Relaxed structures: Cu(001) on Ta2C(01−11) (anti-CdI2 structure)

The metal film is strained to fit the substrate, and the learned potential PET-MAD placed it. DFT then relaxed the substrate's upper half and the film's two nearest planes, with the rest of the film rigid.

The substrate's slab alone (16 C and 32 Ta atoms), relaxed in r2SCAN+rVV10:
48
Lattice="1.5514 5.6171 0 -10.8599 5.6171 0 0 0 25.9112" pbc="T T F"
C -3.103 2.546 5.5
C 0 2.546 5.5
C -7.757 8.163 5.5
C -4.654 8.163 5.5
Ta -1.551 1.054 5.564
Ta -9.308 6.671 5.564
Ta -6.205 6.671 5.564
Ta -3.102 6.671 5.564
Ta -7.757 4.025 5.847
Ta -4.654 4.025 5.847
Ta -1.551 4.025 5.847
Ta -9.308 9.642 5.847
Ta -3.103 2.325 7.819
Ta 0 2.325 7.819
Ta -7.757 7.942 7.819
Ta -4.654 7.942 7.819
C -4.654 3.856 7.987
C -1.551 3.856 7.987
C -9.309 9.473 7.987
C -6.206 9.473 7.987
Ta -9.309 5.385 8.175
Ta -6.206 5.385 8.175
Ta -3.103 5.385 8.175
Ta 0 5.385 8.175
Ta -4.654 3.613 10.16
Ta -1.551 3.613 10.16
Ta -9.309 9.23 10.16
Ta -6.206 9.23 10.16
C -9.309 5.142 10.347
C -6.206 5.142 10.347
C -3.103 5.142 10.347
C 0 5.142 10.347
Ta 0 1.056 10.515
Ta -7.757 6.674 10.515
Ta -4.654 6.674 10.515
Ta -1.551 6.674 10.515
Ta -9.308 4.973 12.488
Ta -6.205 4.973 12.488
Ta -3.103 4.973 12.488
Ta 0 4.973 12.488
C 0 0.836 12.835
Ta -1.551 2.327 12.77
C -7.757 6.453 12.835
C -4.654 6.453 12.835
C -1.551 6.453 12.835
Ta -9.309 7.945 12.77
Ta -6.206 7.945 12.77
Ta -3.103 7.945 12.77

The strained film alone (44 Cu atoms), relaxed in r2SCAN+rVV10:
44
Lattice="1.5514 5.6171 0 -10.8599 5.6171 0 0 0 25.9112" pbc="T T F"
Cu -4.657 2.688 15.041
Cu -2.259 3.199 15.041
Cu 0.139 3.71 15.041
Cu -7.477 4.731 15.041
Cu -5.08 5.241 15.041
Cu -2.682 5.752 15.041
Cu -0.284 6.263 15.041
Cu -10.298 6.773 15.041
Cu -7.9 7.284 15.041
Cu -5.503 7.795 15.041
Cu -8.324 9.837 15.041
Cu -0.848 2.177 16.784
Cu -6.067 3.709 16.784
Cu -3.669 4.22 16.784
Cu -1.272 4.73 16.784
Cu 1.126 5.241 16.784
Cu -8.888 5.752 16.784
Cu -6.49 6.262 16.784
Cu -4.092 6.773 16.784
Cu -1.695 7.284 16.784
Cu -9.311 8.305 16.784
Cu -6.913 8.816 16.784
Cu -4.657 2.689 18.603
Cu -2.26 3.2 18.603
Cu 0.138 3.71 18.603
Cu -7.478 4.731 18.603
Cu -5.08 5.242 18.603
Cu -2.683 5.753 18.603
Cu -0.285 6.263 18.603
Cu -10.299 6.774 18.603
Cu -7.901 7.285 18.603
Cu -5.503 7.795 18.603
Cu -8.324 9.838 18.603
Cu -0.849 2.178 20.383
Cu -6.068 3.71 20.383
Cu -3.67 4.221 20.383
Cu -1.272 4.731 20.383
Cu 1.125 5.242 20.383
Cu -8.888 5.753 20.383
Cu -6.491 6.263 20.383
Cu -4.093 6.774 20.383
Cu -1.695 7.285 20.383
Cu -9.311 8.306 20.383
Cu -6.914 8.817 20.383
